Relaxed point defects in CoNiSi (P63/mmc)

Each is one defect in a periodic cell, named by the atoms that it adds and removes. Nearby atoms may have rearranged, and its site needn't be the most stable one. Unless it was free, the lattice is the bulk crystal's, which may come from another functional.

One Ni vacancy (Co32Ni31Si32, net moment 0.1 μB), relaxed in r2SCAN:
95
Lattice="7.8325 6.717 0 0 -6.717 9.7608 15.665 -13.434 19.5217" pbc="T T T"
Si 3.95 2.207 1.223
Ni 2.026 -0.995 3.66
Si 5.849 1.129 3.66
Ni 7.789 2.293 3.66
Co 1.934 -3.33 4.875
Co 4.051 -0.037 4.883
Co 7.881 0.053 4.882
Ni 3.888 -2.259 6.116
Si 5.859 -1.131 6.102
Ni 9.84 1.127 6.128
Si 7.871 2.231 6.088
Si 11.788 2.217 6.092
Co 5.849 -3.36 7.311
Co 7.892 -0.028 7.321
Si 5.83 -5.571 8.51
Ni 3.863 -4.449 8.528
Si 7.863 -2.23 8.53
Ni 5.926 -1.096 8.532
Ni 9.844 -1.117 8.52
Si 1.93 -5.586 8.581
Ni 7.783 -4.484 8.563
Co 0.063 -6.721 9.773
Co 3.941 -6.701 9.761
Co 5.824 -3.342 9.752
Co 9.73 -3.343 9.759
Ni 5.934 -5.597 10.928
Ni 9.84 -5.59 10.953
Si 7.871 -4.486 10.993
Si 11.788 -4.5 10.99
Ni 11.721 -2.259 10.965
Ni 7.774 -2.245 11.002
Si 9.765 -1.149 10.977
Si 13.692 -1.131 10.98
Co 4.051 -6.754 12.198
Co 7.881 -6.664 12.199
Co 13.701 -3.386 12.224
Co 9.766 -3.33 12.207
Si 7.848 -9.19 13.421
Si 3.951 -8.925 13.421
Ni 6.001 -7.871 13.421
Ni 9.763 -7.86 13.421
Si 9.773 -5.582 13.421
Si 13.837 -5.515 13.421
Ni 11.747 -4.48 13.421
Co 11.755 -6.74 14.634
Co 13.701 -3.386 14.618
Co 17.551 -3.369 14.624
Ni 7.793 -8.967 15.804
Si 9.756 -7.838 15.849
Ni 13.753 -5.615 15.819
Ni 17.673 -5.624 15.766
Ni 11.68 -8.98 15.883
Si 13.653 -7.864 15.86
Si 15.695 -4.501 15.886
Si 19.615 -4.51 15.858
Co 9.722 -10.102 17.073
Co 13.656 -10.059 17.09
Co 11.809 -6.707 17.075
Co 15.728 -6.721 17.07
Si 9.762 -12.303 18.261
Si 13.662 -12.288 18.333
Ni 11.695 -11.166 18.314
Ni 15.615 -11.201 18.279
Si 11.792 -8.925 18.306
Si 15.695 -8.947 18.313
Ni 13.759 -7.813 18.31
Ni 17.676 -7.834 18.322
Co 11.809 -13.424 19.528
Co 13.682 -10.077 19.532
Co 17.554 -10.102 19.531
Co 15.724 -6.745 19.521
Si 15.695 -11.218 20.717
Ni 19.512 -8.98 20.72
Si 21.486 -7.864 20.743
Ni 13.753 -12.332 20.784
Ni 17.673 -12.341 20.837
Ni 15.626 -8.967 20.799
Si 17.588 -7.838 20.754
Co 11.755 -13.457 21.969
Co 15.683 -13.401 21.987
Co 17.551 -10.086 21.979
Co 21.452 -10.086 21.963
Si 11.756 -15.673 23.182
Si 15.726 -15.609 23.182
Ni 13.739 -14.526 23.182
Si 17.344 -12.149 23.182
Ni 19.465 -11.244 23.182
Co 15.683 -13.401 24.377
Co 21.452 -10.086 24.401
Ni 15.606 -15.679 25.601
Si 17.598 -14.583 25.626
Ni 21.599 -12.314 25.676
Co 17.562 -16.777 26.844
Co 19.606 -13.418 26.842
Si 19.625 -15.642 28.058
